Relaxed surfaces of NbSc4C4 (C2/m)

Miller indices refer to the conventional cell with roughly a = 23.4 Å, b = 3.3 Å, c = 6.5 Å, beta = 98.4°. A slab's termination, or an adsorbate's site, needn't be the most stable one. Unless it was free, the lattice is the bulk crystal's, which may come from another functional.

A (100) slab (8 C, 2 Nb and 8 Sc atoms, net moment 1.3 μB), relaxed in r2SCAN with the first 4 atoms held:
18
Lattice="3.2678 0 0 0 6.5406 0 0 0 24.2696" pbc="T T F"
Sc 0 3.218 11.973
C 1.634 4.898 12.045
C 1.634 1.528 12.106
Nb 0 6.477 12.077
Sc 0 3.409 7.534
C 1.634 4.897 7.546
Sc 0 6.378 7.553
C 0 3.302 9.722
Sc 1.634 1.604 9.846
Nb 1.634 4.891 9.807
C 0 6.453 9.772
C 0 6.448 14.255
Sc 1.634 1.422 14.393
Sc 1.634 4.947 14.377
C 1.634 1.569 16.629
C 1.634 4.763 16.615
Sc 0 6.437 16.647
Sc 0 3.17 16.842

A (11-2) slab (40 C, 10 Nb and 40 Sc atoms, net moment 9.7 μB), relaxed in r2SCAN:
90
Lattice="9.2462 0 0 -2.3702 11.5856 0 0 0 24.3399" pbc="T T F"
Sc -0.197 2.358 7.23
Sc 2.058 9.217 7.196
C 0.009 0.071 7.507
Sc 4.766 2.356 7.526
C 6.951 2.451 7.55
C -0.057 9.114 7.535
Sc 7.019 9.21 7.525
C 2.262 11.503 7.507
Sc 6.937 0.121 7.566
C -0.073 4.67 7.607
Sc 2.258 4.781 7.636
Sc 4.601 6.793 7.64
C 2.213 7 7.59
Sc -0.061 11.45 7.565
C 4.651 4.616 7.677
C 6.948 6.861 7.655
Nb 6.961 4.67 7.814
Nb -0.041 6.921 7.795
Sc 4.619 0.073 9.808
Sc 6.843 2.277 9.763
C 4.61 2.396 9.831
C 6.905 4.615 9.849
C -0.051 6.98 9.833
C 6.868 9.15 9.817
Sc -0.129 9.287 9.757
Sc 6.871 11.481 9.805
C -0.058 11.568 9.816
C 4.567 11.569 9.819
Sc 2.376 2.292 9.916
C 2.342 4.583 9.903
Nb 4.559 4.569 9.86
Sc 0.004 4.681 9.932
Sc 2.301 6.859 9.897
C 4.624 6.934 9.906
Nb 6.846 7.005 9.904
Sc 4.631 9.256 9.908
Sc 4.527 2.287 12.054
C 4.565 4.624 12.138
Nb 4.56 6.945 12.146
C 6.865 6.958 12.106
Sc 6.784 9.271 12.059
Sc 2.319 0.083 12.171
C 2.314 2.391 12.174
C 0.018 4.58 12.234
Nb 2.323 4.593 12.194
Sc 6.904 4.706 12.163
Sc -0.021 6.832 12.177
C 2.318 6.915 12.202
C 4.569 9.147 12.165
Sc 4.564 11.456 12.169
C 2.256 11.562 12.17
C 6.88 11.562 12.17
Sc 0.1 2.268 12.28
Sc 2.356 9.252 12.286
Sc 2.252 2.283 14.432
Nb 0.037 4.534 14.436
C 2.259 4.605 14.434
Sc 4.582 4.679 14.443
Sc 6.879 6.858 14.408
C 4.541 6.956 14.437
Sc 4.507 9.247 14.424
Sc 0.012 0.058 14.535
C 0.015 2.388 14.523
C 6.934 4.559 14.507
C -0.022 6.923 14.491
Nb 2.324 6.97 14.479
C 2.273 9.142 14.509
Sc 2.264 11.466 14.532
C -0.055 11.555 14.52
C 4.571 11.556 14.524
Sc 7.013 2.252 14.583
Sc 0.04 9.262 14.577
Nb 6.924 4.618 16.545
Nb -0.078 6.869 16.526
C -0.065 4.678 16.685
Sc 2.283 4.746 16.7
Sc 4.625 6.758 16.704
C 2.232 6.923 16.663
C 6.956 6.869 16.733
C 4.621 0.036 16.833
Sc 6.944 0.089 16.775
Sc -0.136 2.328 16.815
C 6.941 2.425 16.805
C 4.67 4.539 16.75
C -0.068 9.088 16.79
Sc 2.117 9.183 16.814
Sc -0.054 11.418 16.774
C 6.874 11.468 16.833
Sc 4.825 2.322 17.144
Sc 7.08 9.181 17.11

A (601) slab (32 C, 8 Nb and 32 Sc atoms, net moment 6.5 μB), relaxed in r2SCAN with the first 27 atoms held:
72
Lattice="3.2678 0 0 1.6339 24.2819 0 0 0 27.222" pbc="T T F"
C 1.634 21.991 11.512
Sc 3.268 12.729 11.698
C 1.634 3.149 11.929
Sc 1.634 18.094 11.885
C 3.268 8.622 12.131
C 1.634 14.095 12.333
Sc 3.268 23.432 12.377
Sc 3.268 4.515 12.564
C 3.268 19.535 12.75
Sc 1.634 10.008 13.01
C 3.268 0.7 13.067
Sc 3.268 15.375 13.149
Nb 1.634 20.908 13.531
C 3.268 11.496 13.691
Nb 1.634 2.084 13.852
Sc 3.268 7.618 14.233
C 3.268 22.293 14.316
Sc 1.634 12.984 14.373
C 3.268 3.457 14.633
Sc 3.268 18.477 14.819
C 1.634 8.897 15.05
Sc 1.634 23.842 15.005
C 3.268 14.37 15.252
Sc 1.634 4.898 15.498
C 1.634 19.843 15.453
Sc 3.268 10.263 15.684
C 1.634 1.002 15.87
Sc 1.634 1.611 7.814
Nb 3.268 14.942 7.9
Sc 1.634 20.473 8.097
Sc 1.634 12.414 8.339
C 1.634 16.126 8.361
Sc 3.268 7.064 8.636
C 3.268 21.739 8.752
C 3.268 2.489 9.021
C 3.268 1.022 9.101
C 1.634 8.394 9.198
Sc 3.268 17.723 9.232
C 3.268 13.5 9.517
Sc 1.634 23.089 9.459
C 3.268 11.983 9.647
Sc 1.634 4.19 9.863
C 1.634 19.221 9.888
Sc 3.268 9.7 9.996
C 3.268 5.692 10.366
Nb 1.634 15.187 10.49
Nb 3.268 20.633 10.808
Sc 3.268 1.825 11.202
Sc 1.634 7.229 11.244
C 3.268 16.507 11.151
Sc 1.634 15.741 16.115
C 3.268 6.497 16.232
Sc 3.268 21.171 16.272
Nb 3.268 2.381 16.572
Nb 1.634 7.811 16.893
C 3.268 17.231 16.972
Sc 3.268 13.27 17.375
C 1.634 3.801 17.482
Sc 1.634 18.725 17.496
C 3.268 11.009 17.733
C 3.268 9.494 17.865
Sc 3.268 24.269 17.861
Sc 3.268 5.287 18.147
C 1.634 14.57 18.194
C 3.268 20.247 18.395
C 3.268 1.322 18.599
Sc 3.268 15.894 18.715
C 1.634 6.878 19.024
Sc 1.634 10.582 19.042
Sc 1.634 21.31 19.157
Sc 1.634 2.575 19.279
Nb 3.268 8.059 19.488
